Relaxed crystal structures

Pr2Br5 (P21/m), relaxed in r2SCAN+rVV10:
{"group": "P2_1/m", "cell": {"a": 7.809, "b": 4.186, "c": 13.334, "beta": 91.17}, "sites": [["Pr", "2e", 0.0754, 0.25, 0.3404], ["Pr", "2e", 0.576, 0.25, 0.8387], ["Br", "2e", 0.149, 0.25, 0.1187], ["Br", "2e", 0.1711, 0.25, 0.7291], ["Br", "2e", 0.4568, 0.25, 0.3236], ["Br", "2e", 0.6509, 0.25, 0.0695], ["Br", "2e", 0.8072, 0.25, 0.51]]}

Pr3CBr5 (C2/m), relaxed in r2SCAN+rVV10:
{"group": "C2/m", "cell": {"a": 8.434, "b": 14.991, "c": 8.806, "beta": 108.08}, "sites": [["Pr", "4i", 0.1838, 0, 0.1758], ["Pr", "8j", 0.2176, 0.1282, 0.7817], ["C", "4i", 0.1245, 0, 0.8838], ["Br", "4i", 0.4022, 0, 0.6466], ["Br", "8j", 0.1418, 0.1569, 0.3896], ["Br", "8j", 0.3809, 0.1751, 0.1302]]}

Pr3CBr5 (C2/m), relaxed in r2SCAN+rVV10:
{"group": "C2/m", "cell": {"a": 11.032, "b": 13.134, "c": 7.627, "beta": 101.46}, "sites": [["Pr", "4i", 0.1378, 0, 0.178], ["Pr", "8j", 0.1717, 0.1464, 0.7471], ["C", "4i", 0.0877, 0, 0.8504], ["Br", "4i", 0.32, 0, 0.5739], ["Br", "8j", 0.1032, 0.2087, 0.3445], ["Br", "8j", 0.3517, 0.1409, 0.0935]]}

Pr8O7Br8 (P-4m2), relaxed in r2SCAN+rVV10:
{"group": "P-4m2", "cell": {"a": 8.19, "c": 7.352}, "sites": [["Pr", "4j", 0.2531, 0, 0.8332], ["Pr", "4k", 0.2491, 0.5, 0.8389], ["O", "1b", 0.5, 0.5, 0], ["O", "2g", 0, 0.5, -0.0002], ["O", "4h", 0.2475, 0.2475, 0], ["Br", "4j", 0.2462, 0, 0.3599], ["Br", "4k", 0.2507, 0.5, 0.3653]]}

Ca2Pr6O7Br8 (Pmm2), no spin, relaxed in r2SCAN+rVV10:
{"group": "Pmm2", "cell": {"a": 8.043, "b": 8.092, "c": 7.577}, "sites": [["Ca", "2e", 0.2732, 0, 0.83], ["Pr", "2g", 0, 0.2634, 0.1777], ["Pr", "2f", 0.2458, 0.5, 0.8428], ["Pr", "2h", 0.5, 0.242, 0.149], ["O", "1d", 0.5, 0.5, -0.0018], ["O", "1b", 0, 0.5, 0.011], ["O", "1c", 0.5, 0, -0.0051], ["O", "4i", 0.2345, 0.24, 0.0023], ["Br", "2e", 0.2432, 0, 0.3519], ["Br", "2g", 0, 0.2427, 0.6487], ["Br", "2f", 0.2519, 0.5, 0.3643], ["Br", "2h", 0.5, 0.2496, 0.6416]]}

SrPr11MgBr35 (Pm), relaxed in r2SCAN+rVV10:
{"group": "Pm", "cell": {"a": 13.832, "b": 8.839, "c": 13.681, "beta": 119.52}, "sites": [["Sr", "1a", 0.3469, 0, 0.3574], ["Pr", "1a", 0.663, 0, -0.0023], ["Pr", "1a", 0.0018, 0, 0.6667], ["Mg", "1a", 0.1607, 0, 0.0558], ["Br", "1a", 0.5602, 0, 0.7348], ["Br", "1a", 0.8931, 0, 0.4041], ["Br", "1a", 0.925, 0, 0.1524], ["Br", "1a", 0.2631, 0, 0.8227], ["Br", "1a", 0.6053, 0, 0.4949], ["Br", "1a", 0.8447, 0, 0.7745], ["Br", "1a", 0.1698, 0, 0.4399], ["Br", "1a", 0.5087, 0, 0.1062], ["Pr", "1b", 0.335, 0.5, 0.328], ["Pr", "1b", 0.6667, 0.5, 0.0012], ["Pr", "1b", 0.0005, 0.5, 0.6694], ["Br", "1b", 0.228, 0.5, 0.0687], ["Br", "1b", 0.5677, 0.5, 0.7429], ["Br", "1b", 0.8957, 0.5, 0.4042], ["Br", "1b", 0.9273, 0.5, 0.1529], ["Br", "1b", 0.2586, 0.5, 0.8235], ["Br", "1b", 0.6011, 0.5, 0.4878], ["Br", "1b", 0.8468, 0.5, 0.7757], ["Br", "1b", 0.1711, 0.5, 0.4261], ["Br", "1b", 0.5112, 0.5, 0.1055], ["Pr", "2c", 0.6668, 0.2512, 0.6656], ["Pr", "2c", 0.3367, 0.2476, 0.0013], ["Pr", "2c", -0.0021, 0.2484, 0.3298], ["Br", "2c", 0.7711, 0.2475, 0.9286], ["Br", "2c", 0.4346, 0.2474, 0.2575], ["Br", "2c", 0.1051, 0.2536, 0.5968], ["Br", "2c", 0.0737, 0.2389, 0.8534], ["Br", "2c", 0.7368, 0.2486, 0.177], ["Br", "2c", 0.4071, 0.2683, 0.5154], ["Br", "2c", 0.1532, 0.2362, 0.2156], ["Br", "2c", 0.8289, 0.251, 0.565], ["Br", "2c", 0.4897, 0.2507, 0.8925]]}

Ca3Pr4C2Br10 (P-1), relaxed in r2SCAN+rVV10:
{"group": "P-1", "cell": {"a": 8.97, "b": 8.739, "c": 7.391, "alpha": 97.14, "beta": 100.79, "gamma": 99.04}, "sites": [["Pr", "2i", 0.1347, 0.1255, 0.186], ["Pr", "2i", 0.0122, 0.3053, 0.738], ["Ca", "2i", 0.2948, 0.0172, 0.7521], ["Ca", "1e", 0.5, 0.5, 0], ["C", "2i", 0.0759, 0.0898, 0.8529], ["Br", "2i", 0.3286, 0.3349, 0.6238], ["Br", "2i", 0.9043, 0.3109, 0.3218], ["Br", "2i", 0.3132, 0.8932, 0.3653], ["Br", "2i", 0.2086, 0.4917, 0.1055], ["Br", "2i", 0.4867, 0.1975, 0.111]]}

LiCaPr5C2Br10 (Cm), relaxed in r2SCAN:
{"group": "Cm", "cell": {"a": 11.258, "b": 13.218, "c": 7.634, "beta": 100.37}, "sites": [["Li", "2a", 0, 0, 0], ["Ca", "2a", 0.3252, 0, 0.1303], ["Pr", "2a", 0.5838, 0, 0.472], ["Pr", "4b", 0.1201, 0.3538, 0.0461], ["Pr", "4b", 0.2856, 0.1454, 0.5589], ["C", "2a", 0.3661, 0, 0.4631], ["C", "2a", 0.5467, 0, 0.1508], ["Br", "2a", 0.1359, 0, 0.7462], ["Br", "2a", 0.7746, 0, 0.8699], ["Br", "4b", 0.0554, 0.2913, 0.644], ["Br", "4b", 0.1016, 0.1377, 0.2079], ["Br", "4b", 0.2982, 0.3556, 0.387], ["Br", "4b", 0.3492, 0.2055, 0.9586]]}

Ca3Pr4C2Br10 (C2/m), relaxed in r2SCAN+rVV10:
{"group": "C2/m", "cell": {"a": 11.463, "b": 13.497, "c": 7.442, "beta": 102.64}, "sites": [["Ca", "4i", 0.1229, 0, 0.1757], ["Ca", "2b", 0, 0.5, 0], ["Pr", "8j", 0.1614, 0.1413, 0.7435], ["C", "4i", 0.0908, 0, 0.8411], ["Br", "4i", 0.3389, 0, 0.6191], ["Br", "8j", 0.1064, 0.2019, 0.3372], ["Br", "8j", 0.3467, 0.1417, 0.1063]]}

CaPr5C2Br9 (Cm), relaxed in r2SCAN:
{"group": "Cm", "cell": {"a": 11.128, "b": 12.997, "c": 7.87, "beta": 100.36}, "sites": [["Ca", "2a", 0.1362, 0, 0.147], ["Pr", "2a", 0.8674, 0, 0.825], ["Pr", "4b", 0.1617, 0.158, 0.7546], ["Pr", "4b", 0.8396, 0.1452, 0.2522], ["C", "2a", 0.0885, 0, 0.8239], ["C", "2a", 0.9121, 0, 0.1365], ["Br", "2a", 0.6955, 0, 0.4341], ["Br", "4b", 0.1204, 0.1872, 0.3657], ["Br", "4b", 0.8949, 0.2173, 0.6568], ["Br", "4b", 0.349, 0.1415, 0.0838], ["Br", "4b", 0.6486, 0.1385, 0.9296]]}

Pr3SiBr5 (C2/m), relaxed in r2SCAN+rVV10:
{"group": "C2/m", "cell": {"a": 11.995, "b": 13.446, "c": 7.596, "beta": 102.25}, "sites": [["Pr", "4i", 0.1646, 0, 0.2046], ["Pr", "8j", 0.1964, 0.1586, 0.7376], ["Si", "4i", 0.0777, 0, 0.8319], ["Br", "4i", 0.3335, 0, 0.5888], ["Br", "8j", 0.1047, 0.2093, 0.3469], ["Br", "8j", 0.3517, 0.143, 0.1057]]}

Ca3Pr22C8Br40 (P-1), relaxed in r2SCAN+rVV10:
{"group": "P-1", "cell": {"a": 11.145, "b": 13.263, "c": 15.131, "alpha": 89.68, "beta": 102.11, "gamma": 90.1}, "sites": [["Ca", "1d", 0.5, 0, 0], ["Pr", "2i", 0.1299, 0.9986, 0.0905], ["Pr", "2i", 0.1642, 0.1477, 0.8735], ["Ca", "2i", 0.1635, 0.8549, 0.8742], ["C", "2i", 0.0869, 0.0066, 0.9269], ["Br", "2i", 0.3188, 0.0009, 0.2905], ["Br", "2i", 0.1052, 0.2087, 0.1704], ["Br", "2i", 0.1063, 0.7871, 0.1742], ["Br", "2i", 0.349, 0.1453, 0.0527], ["Br", "2i", 0.3453, 0.8559, 0.0506], ["Pr", "2i", 0.1375, -0.0007, 0.5895], ["Pr", "2i", 0.1678, 0.1466, 0.3724], ["Pr", "2i", 0.1708, 0.8556, 0.3745], ["C", "2i", 0.0865, 0.0004, 0.4258], ["Br", "2i", 0.3418, 0.0002, 0.8126], ["Br", "2i", 0.1047, 0.2046, 0.6711], ["Br", "2i", 0.1073, 0.7953, 0.6777], ["Br", "2i", 0.3489, 0.1408, 0.5481], ["Br", "2i", 0.3499, 0.8598, 0.5496], ["Pr", "2i", 0.6384, 0.4994, 0.0896], ["Pr", "2i", 0.6693, 0.6429, 0.8696], ["Pr", "2i", 0.6703, 0.3572, 0.8723], ["C", "2i", 0.586, 0.5001, 0.9239], ["Br", "2i", 0.8192, 0.5012, 0.2892], ["Br", "2i", 0.6028, 0.7072, 0.1707], ["Br", "2i", 0.6023, 0.2921, 0.1727], ["Br", "2i", 0.8487, 0.6405, 0.0446], ["Br", "2i", 0.8443, 0.3557, 0.0494], ["Pr", "2i", 0.6368, 0.4995, 0.5899], ["Pr", "2i", 0.6713, 0.646, 0.3743], ["Pr", "2i", 0.6716, 0.3548, 0.3741], ["C", "2i", 0.5873, 0.5, 0.4248], ["Br", "2i", 0.8194, 0.5001, 0.7871], ["Br", "2i", 0.6023, 0.7082, 0.6682], ["Br", "2i", 0.6015, 0.2909, 0.6705], ["Br", "2i", 0.8519, 0.6407, 0.5493], ["Br", "2i", 0.8507, 0.3586, 0.5493]]}

Pr3CBr5 (C2/m), relaxed in r2SCANh:
{"group": "C2/m", "cell": {"a": 11.167, "b": 13.236, "c": 7.708, "beta": 101.56}, "sites": [["Pr", "4i", 0.136, 0, 0.1766], ["Pr", "8j", 0.1695, 0.1453, 0.7489], ["C", "4i", 0.0869, 0, 0.8516], ["Br", "4i", 0.3136, 0, 0.5749], ["Br", "8j", 0.1031, 0.2073, 0.346], ["Br", "8j", 0.3477, 0.1415, 0.0931]]}

Cs2Pr6MgBr20 (Fm-3m), relaxed in r2SCAN+rVV10:
{"group": "Fm-3m", "cell": {"a": 15.343}, "sites": [["Cs", "8c", 0.25, 0.25, 0.25], ["Pr", "24e", 0.2403, 0, 0], ["Mg", "4b", 0.5, 0.5, 0.5], ["Br", "32f", 0.1151, 0.1151, 0.1151], ["Br", "48i", 0.5, 0.1714, 0.1714]]}
